Relaxed surfaces of Nd4PdO7 (P-1)

Miller indices refer to the conventional cell with roughly a = 6.9 Å, b = 7.2 Å, c = 8.0 Å, alpha = 70.0°, beta = 72.0°, gamma = 83.5°. A slab's termination, or an adsorbate's site, needn't be the most stable one. Unless it was free, the lattice is the bulk crystal's, which may come from another functional.

A (100) slab (16 Nd, 28 O and 4 Pd atoms), relaxed in r2SCAN:
48
Lattice="7.3076 0 0 2.7841 7.4491 0 0 0 28.6695" pbc="T T F"
O 7.151 6.402 8.226
O 5.855 2.584 8.259
Nd 6.09 0.344 8.747
Nd 7.499 4.182 8.855
O 2.501 5.243 9.143
O 1.731 2.065 9.293
Nd 3.986 3.237 9.585
Nd 5.471 7.1 9.736
O 5.667 4.787 10.082
O 4.52 0.965 10.194
O 0.359 0.052 10.647
Pd 8.002 2.055 11.031
Pd 9.372 5.78 11.03
O 8.265 4.075 11.337
O 4.152 3.139 11.931
O 5.781 6.846 12.038
Nd 6.034 4.507 12.427
Nd 4.663 0.934 12.599
O 6.98 2.044 12.838
O 8.921 6.297 13.001
Nd 3.845 7.387 13.199
Nd 2.436 3.825 13.314
O 4.238 5.176 13.807
O 2.534 1.618 14.002
O 6.956 4.518 14.667
O 5.253 0.96 14.863
Nd 7.055 2.311 15.355
Nd 8.429 6.198 15.471
O 3.353 7.289 15.668
O 2.511 4.093 15.831
Nd 4.827 5.202 16.07
Nd 3.457 1.629 16.242
O 6.493 6.74 16.631
O 5.338 2.998 16.739
O 1.226 2.061 17.332
Pd 7.426 0.357 17.639
Pd 8.796 4.081 17.638
O 9.131 6.085 18.022
O 4.97 5.171 18.475
O 3.823 1.349 18.588
Nd 6.804 6.485 18.934
Nd 5.504 2.899 19.084
O 7.76 4.072 19.377
O 6.989 0.894 19.526
Nd 1.991 1.955 19.814
Nd 3.4 5.792 19.922
O 3.635 3.552 20.41
O 5.123 7.184 20.443

A (1-20) slab (32 Nd, 56 O and 8 Pd atoms), relaxed in r2SCAN with the first 42 atoms held:
96
Lattice="7.9524 0 0 1.0525 14.8935 0 0 0 27.9538" pbc="T T F"
O 4.892 11.351 11.735
O 2.688 14.363 11.72
O 3.402 3.207 11.908
Nd 3.093 5.691 12.213
O 5.186 6.667 12.243
Nd 1.015 8.94 12.304
Nd 3.547 0.622 12.417
Pd 1.418 3.114 12.453
Pd 5.394 3.114 12.453
Nd 7.241 5.606 12.489
Nd 4.806 8.997 12.451
Nd 7.034 12.125 12.455
Nd 2.873 12.182 12.602
Nd 7.695 0.537 12.693
O 6.655 14.455 12.663
O 7.386 3.021 12.998
O 1.2 6.759 13.186
O 6.949 9.771 13.171
O 2.824 9.922 13.43
O 1.806 1.62 13.791
O 1.104 13.216 13.856
O 4.955 2.016 14.098
O 4.253 13.612 14.163
O 3.235 5.311 14.524
O 7.063 5.461 14.783
O 4.859 8.474 14.768
O 6.625 12.211 14.955
O 7.357 0.777 15.291
Nd 6.317 14.695 15.261
Nd 3.186 3.05 15.352
Nd 6.977 3.108 15.499
Nd 1.253 6.235 15.503
Nd 6.771 9.626 15.465
Pd 4.641 12.118 15.501
Pd 8.617 12.118 15.501
Nd 2.512 14.61 15.536
Nd 5.044 6.292 15.65
O 0.873 8.566 15.711
Nd 2.965 9.541 15.74
O 2.657 12.025 16.046
O 3.371 0.869 16.234
O 1.167 3.882 16.219
O 6.986 10.469 8.268
O 5.68 2.284 8.505
O 1.01 13.866 8.465
O 7.318 5.549 8.671
O 3.073 11.016 8.704
O 1.669 2.418 8.791
O 1.182 8.923 8.99
Nd 0.844 11.645 9.072
Nd 5.948 0.07 9.281
Nd 7.531 3.341 9.361
O 3.435 5.449 9.407
Nd 1.312 6.536 9.368
Nd 5.206 11.258 9.426
Nd 1.517 0.27 9.469
Nd 3.773 3.102 9.469
Pd 7.22 8.974 9.542
Nd 5.48 6.462 9.745
Pd 3.05 9.195 9.657
O 5.152 8.897 9.996
O 3.785 0.706 10.111
O 6.804 12.776 10.087
O 7.545 1.122 10.457
O 5.818 4.263 10.83
O 7.594 7.421 10.85
O 2.751 7.738 11.04
O 1.048 4.633 11.103
O 1.046 11.291 11.422
O 5.013 3.942 16.532
O 3.308 7.494 16.914
O 5.011 10.599 16.851
O 6.417 7.811 17.104
O 8.193 10.969 17.124
O 6.466 14.111 17.497
O 2.274 14.526 17.843
O 7.207 2.456 17.867
O 0.907 6.335 17.958
Nd 8.532 8.77 18.209
Pd 3.009 6.037 18.297
Pd 6.792 6.259 18.412
Nd 3.49 0.069 18.485
Nd 0.853 3.975 18.528
O 2.624 9.783 18.547
Nd 2.286 12.13 18.484
Nd 4.747 8.697 18.586
Nd 6.48 11.891 18.593
Nd 7.011 0.269 18.673
Nd 5.215 3.587 18.881
O 4.877 6.31 18.964
O 2.986 4.216 19.25
O 4.39 12.815 19.163
O 6.694 9.683 19.283
O 8.331 12.949 19.449
O 5.049 1.366 19.489
O 7.026 4.764 19.686

A (122) slab (32 Nd, 56 O and 8 Pd atoms), relaxed in r2SCAN:
96
Lattice="8.715 0 0 -2.1806 13.5718 0 0 0 27.3482" pbc="T T F"
O 4.35 5.757 8.095
O 1.809 8.639 8.117
O 3.029 12.465 8.24
O 5.461 9.601 8.328
O 6.825 2.889 8.671
O 1.862 3.937 8.916
Nd 2.308 6.514 8.857
Nd 5.811 7.349 8.945
Nd 1.07 13.105 9.047
Nd 6.716 0.477 9.135
Pd 1.283 2.047 9.119
O -0.261 6.756 9.069
Nd 3.363 10.227 9.114
O 0.751 0.018 9.222
Nd 4.707 3.736 9.168
Pd 0.238 8.771 9.266
Nd 6.845 11.006 9.401
O 0.613 10.789 9.511
Nd -0.509 4.407 9.568
O 4.577 1.299 9.675
O 3.843 7.871 9.97
O 4.928 11.925 10.098
O 6.185 5.316 10.245
O 7.253 8.766 10.485
O 0.56 2.586 10.919
O 1.718 6.196 11.121
O 0.876 13.069 11.312
O 4.122 3.574 11.403
O 7.062 0.748 11.492
O 3.098 10.309 11.541
Nd -0.338 7.039 11.826
O -1.575 11.287 11.783
Nd 0.913 0.29 11.872
Nd 0.88 10.798 12.012
Nd 4.461 1.268 12.083
Pd 7.594 2.623 12.054
Nd 3.275 7.88 12.157
Pd 6.417 9.405 12.182
Nd 2.054 4.155 12.297
O -0.561 4.582 12.364
Nd 4.659 11.884 12.369
Nd 5.586 4.999 12.482
O 5.758 7.506 12.46
O 1.104 8.571 12.736
O 2.342 1.728 13.021
O 3.546 5.785 13.216
O 6.073 2.629 13.429
O 3.062 13.087 13.53
O 6.378 13.233 13.818
O 5.547 10.119 13.919
O -0.641 6.963 14.133
O 0.564 11.02 14.327
O 1.802 4.178 14.612
O 5.862 5.243 14.888
Nd 6.035 7.75 14.867
Nd 6.961 0.864 14.979
O 3.467 8.166 14.985
Nd 0.851 8.593 15.051
Pd 5.204 3.344 15.166
Nd -0.369 4.868 15.191
Nd 2.026 1.95 15.336
Pd 4.027 10.126 15.294
Nd -1.555 11.481 15.266
Nd 3.244 5.709 15.522
Nd 1.993 12.458 15.477
O 4.481 1.461 15.565
O -0.193 2.439 15.807
O -1.216 9.174 15.945
O 4.559 12 15.856
O -0.151 13.251 16.036
O 1.187 6.552 16.227
O 2.346 10.162 16.429
O 4.368 3.983 16.863
O 5.435 7.432 17.103
O 6.693 0.823 17.25
O 7.778 4.878 17.378
O -1.671 11.449 17.673
O 2.293 1.959 17.838
Nd 3.414 8.341 17.781
Nd 4.776 1.742 17.947
Pd 2.668 3.977 18.083
O 2.154 12.73 18.126
Nd 8.258 2.521 18.234
Nd 6.913 9.012 18.18
Pd 1.623 10.701 18.229
Nd 4.904 12.271 18.214
O 3.167 5.993 18.279
Nd -0.345 13.215 18.301
Nd 5.81 5.399 18.403
O 1.044 8.811 18.433
Nd 0.598 6.234 18.492
O 4.795 9.859 18.678
O 6.159 3.147 19.02
O 8.592 0.283 19.108
O 1.096 4.109 19.231
O 7.27 6.991 19.253
